Relaxed structures from a DFT study of the reaction SiH3* → SiH2* + H* (decomposition of an adsorbed fragment; the group's H moves to a surface Si atom that is three or more bonds from its site, and its Si atom bonds to a surface Si atom that is two bonds from its site) at the two atoms of one dimer (Si-SiH3 and Si-H) on otherwise clean Si(001)-2×1

They can include metastable forms and reference structures, such as a clean host or a free molecule. Learned potentials proposed many of the starting structures, and made any amorphous part.

A slab (H36Si113), relaxed in r2SCAN+rVV10 with the first 64 atoms held:
149
Lattice="15.3748 0 0 0 15.3748 0 0 0 25" pbc="T T F"
H 1.922 0.789 6
H 5.766 0.789 6
H 9.609 0.789 6
H 13.453 0.789 6
H 1.922 3.055 6
H 5.766 3.055 6
H 9.609 3.055 6
H 13.453 3.055 6
H 1.922 4.633 6
H 5.766 4.633 6
H 9.609 4.633 6
H 13.453 4.633 6
H 1.922 6.899 6
H 5.766 6.899 6
H 9.609 6.899 6
H 13.453 6.899 6
H 1.922 8.476 6
H 5.766 8.476 6
H 9.609 8.476 6
H 13.453 8.476 6
H 1.922 10.742 6
H 5.766 10.742 6
H 9.609 10.742 6
H 13.453 10.742 6
H 1.922 12.32 6
H 5.766 12.32 6
H 9.609 12.32 6
H 13.453 12.32 6
H 1.922 14.586 6
H 5.766 14.586 6
H 9.609 14.586 6
H 13.453 14.586 6
Si 1.922 1.922 6.968
Si 5.766 1.922 6.968
Si 9.609 1.922 6.968
Si 13.453 1.922 6.968
Si 1.922 5.766 6.968
Si 5.766 5.766 6.968
Si 9.609 5.766 6.968
Si 13.453 5.766 6.968
Si 1.922 9.609 6.968
Si 5.766 9.609 6.968
Si 9.609 9.609 6.968
Si 13.453 9.609 6.968
Si 1.922 13.453 6.968
Si 5.766 13.453 6.968
Si 9.609 13.453 6.968
Si 13.453 13.453 6.968
Si 0 1.922 8.327
Si 3.844 1.922 8.327
Si 7.687 1.922 8.327
Si 11.531 1.922 8.327
Si 0 5.766 8.327
Si 3.844 5.766 8.327
Si 7.687 5.766 8.327
Si 11.531 5.766 8.327
Si 0 9.609 8.327
Si 3.844 9.609 8.327
Si 7.687 9.609 8.327
Si 11.531 9.609 8.327
Si 0 13.453 8.327
Si 3.844 13.453 8.327
Si 7.687 13.453 8.327
Si 11.531 13.453 8.327
Si 3.901 3.846 9.686
Si 7.657 3.847 9.688
Si 15.343 3.845 9.689
Si 11.556 3.852 9.704
Si 3.862 7.681 9.675
Si 7.643 7.683 9.682
Si 11.576 7.674 9.664
Si 15.328 7.685 9.673
Si 3.9 11.539 9.669
Si 7.671 11.535 9.678
Si 11.607 11.543 9.666
Si 15.364 11.533 9.683
Si 3.871 15.372 9.695
Si 7.638 15.372 9.704
Si 11.523 15.368 9.707
Si 15.311 15.373 9.679
Si 1.891 0.001 10.938
Si 1.942 3.844 10.94
Si 9.622 7.647 10.915
Si 1.901 7.688 10.939
Si 1.957 11.533 10.94
Si 9.654 11.567 10.908
Si 9.594 3.874 10.987
Si 9.57 15.356 11.021
Si 13.457 3.849 11.147
Si 5.738 7.67 11.117
Si 13.449 7.68 11.119
Si 13.485 11.535 11.131
Si 5.778 11.552 11.115
Si 13.422 15.371 11.133
Si 5.785 3.847 11.153
Si 5.75 15.366 11.167
Si 9.718 9.609 12.114
Si 1.911 1.922 12.266
Si 9.564 1.944 12.297
Si 1.911 5.767 12.266
Si 9.565 5.795 12.336
Si 1.946 9.609 12.266
Si 1.917 13.455 12.267
Si 9.551 13.404 12.353
Si 13.45 1.914 12.541
Si 5.746 9.611 12.463
Si 13.496 9.603 12.513
Si 13.458 13.451 12.546
Si 5.758 1.924 12.564
Si 5.759 5.776 12.566
Si 13.44 5.777 12.551
Si 5.772 13.435 12.584
Si 7.869 9.61 13.463
Si 11.455 9.594 13.7
Si 0.096 1.813 13.802
Si 7.777 1.884 13.83
Si 3.724 2.029 13.802
Si 11.415 1.965 13.779
Si 3.724 5.657 13.799
Si 11.401 5.782 13.798
Si 0.096 5.881 13.8
Si 0.126 9.5 13.79
Si 3.766 9.715 13.801
Si 3.729 13.344 13.804
Si 11.436 13.387 13.817
Si 0.105 13.56 13.806
Si 7.751 5.851 13.886
Si 7.767 13.408 13.922
Si 2.844 -0.001 14.539
Si 0.974 3.848 14.533
Si 2.858 7.692 14.534
Si 0.996 11.53 14.532
Si 10.478 15.359 14.573
Si 10.75 11.447 14.931
Si 8.38 3.857 14.966
Si 10.774 3.865 15.02
Si 10.8 7.737 14.972
Si 8.399 7.896 14.983
Si 8.361 11.328 14.989
Si 8.271 15.361 15.183
Si 0.619 0.001 15.264
Si 3.197 3.845 15.258
Si 0.631 7.693 15.262
Si 3.219 11.527 15.258
H 11.327 3.842 16.404
H 11.349 7.789 16.358
H 6.12 9.59 16.376
Si 7.61 9.599 16.485
H 7.97 9.599 17.932

A slab (H36Si113), relaxed in r2SCAN+rVV10 with the first 64 atoms held:
149
Lattice="15.3748 0 0 0 15.3748 0 0 0 25" pbc="T T F"
H 1.922 0.789 6
H 5.766 0.789 6
H 9.609 0.789 6
H 13.453 0.789 6
H 1.922 3.055 6
H 5.766 3.055 6
H 9.609 3.055 6
H 13.453 3.055 6
H 1.922 4.633 6
H 5.766 4.633 6
H 9.609 4.633 6
H 13.453 4.633 6
H 1.922 6.899 6
H 5.766 6.899 6
H 9.609 6.899 6
H 13.453 6.899 6
H 1.922 8.476 6
H 5.766 8.476 6
H 9.609 8.476 6
H 13.453 8.476 6
H 1.922 10.742 6
H 5.766 10.742 6
H 9.609 10.742 6
H 13.453 10.742 6
H 1.922 12.32 6
H 5.766 12.32 6
H 9.609 12.32 6
H 13.453 12.32 6
H 1.922 14.586 6
H 5.766 14.586 6
H 9.609 14.586 6
H 13.453 14.586 6
Si 1.922 1.922 6.968
Si 5.766 1.922 6.968
Si 9.609 1.922 6.968
Si 13.453 1.922 6.968
Si 1.922 5.766 6.968
Si 5.766 5.766 6.968
Si 9.609 5.766 6.968
Si 13.453 5.766 6.968
Si 1.922 9.609 6.968
Si 5.766 9.609 6.968
Si 9.609 9.609 6.968
Si 13.453 9.609 6.968
Si 1.922 13.453 6.968
Si 5.766 13.453 6.968
Si 9.609 13.453 6.968
Si 13.453 13.453 6.968
Si 0 1.922 8.327
Si 3.844 1.922 8.327
Si 7.687 1.922 8.327
Si 11.531 1.922 8.327
Si 0 5.766 8.327
Si 3.844 5.766 8.327
Si 7.687 5.766 8.327
Si 11.531 5.766 8.327
Si 0 9.609 8.327
Si 3.844 9.609 8.327
Si 7.687 9.609 8.327
Si 11.531 9.609 8.327
Si 0 13.453 8.327
Si 3.844 13.453 8.327
Si 7.687 13.453 8.327
Si 11.531 13.453 8.327
Si 15.307 0.001 9.683
Si 3.905 3.846 9.688
Si 7.669 3.846 9.695
Si 15.343 3.845 9.692
Si 11.566 3.852 9.706
Si 3.858 7.681 9.677
Si 7.635 7.686 9.676
Si 11.574 7.673 9.665
Si 15.322 7.684 9.678
Si 3.9 11.539 9.67
Si 7.667 11.535 9.674
Si 11.608 11.543 9.665
Si 15.364 11.533 9.683
Si 3.867 15.372 9.696
Si 7.63 15.371 9.697
Si 11.527 15.368 9.703
Si 1.888 0.003 10.94
Si 1.944 3.844 10.939
Si 1.897 7.688 10.942
Si 9.611 7.652 10.901
Si 1.956 11.535 10.94
Si 9.65 11.563 10.9
Si 9.61 3.866 10.998
Si 9.565 15.347 10.998
Si 13.417 0.003 11.143
Si 5.737 7.673 11.118
Si 13.442 7.675 11.131
Si 13.486 11.535 11.131
Si 5.779 11.554 11.116
Si 5.795 3.846 11.155
Si 13.462 3.85 11.158
Si 5.748 15.365 11.166
Si 9.72 9.608 12.109
Si 1.914 1.924 12.268
Si 9.59 1.919 12.297
Si 1.912 5.765 12.268
Si 9.591 5.805 12.333
Si 1.946 9.612 12.267
Si 9.546 13.407 12.331
Si 1.915 13.456 12.268
Si 5.75 9.614 12.467
Si 13.493 9.605 12.516
Si 13.453 13.453 12.545
Si 5.761 1.922 12.565
Si 13.439 1.921 12.562
Si 5.76 5.776 12.566
Si 13.429 5.773 12.573
Si 5.776 13.438 12.587
Si 7.876 9.619 13.464
Si 11.447 9.602 13.699
Si 0.099 1.817 13.806
Si 7.781 1.82 13.835
Si 3.727 2.03 13.806
Si 11.409 2.022 13.826
Si 3.727 5.656 13.801
Si 11.387 5.74 13.836
Si 0.098 5.877 13.805
Si 0.126 9.501 13.792
Si 3.767 9.719 13.8
Si 3.73 13.345 13.803
Si 11.417 13.392 13.793
Si 0.102 13.561 13.807
Si 7.753 5.89 13.891
Si 7.778 13.428 13.918
Si 0.983 3.847 14.539
Si 2.866 7.694 14.531
Si 0.996 11.532 14.533
Si 2.846 15.373 14.541
Si 10.491 0.009 14.566
Si 8.681 3.849 14.589
Si 10.825 7.733 14.973
Si 8.43 7.919 14.991
Si 8.375 11.341 14.982
Si 10.773 11.454 14.977
Si 10.899 3.868 15.228
Si 0.622 0.002 15.264
Si 3.207 3.844 15.266
Si 0.643 7.693 15.257
Si 3.221 11.529 15.26
Si 8.284 15.347 15.252
H 11.358 7.813 16.365
H 6.133 9.597 16.384
H 11.338 11.426 16.357
Si 7.622 9.618 16.49
H 7.987 9.617 17.936
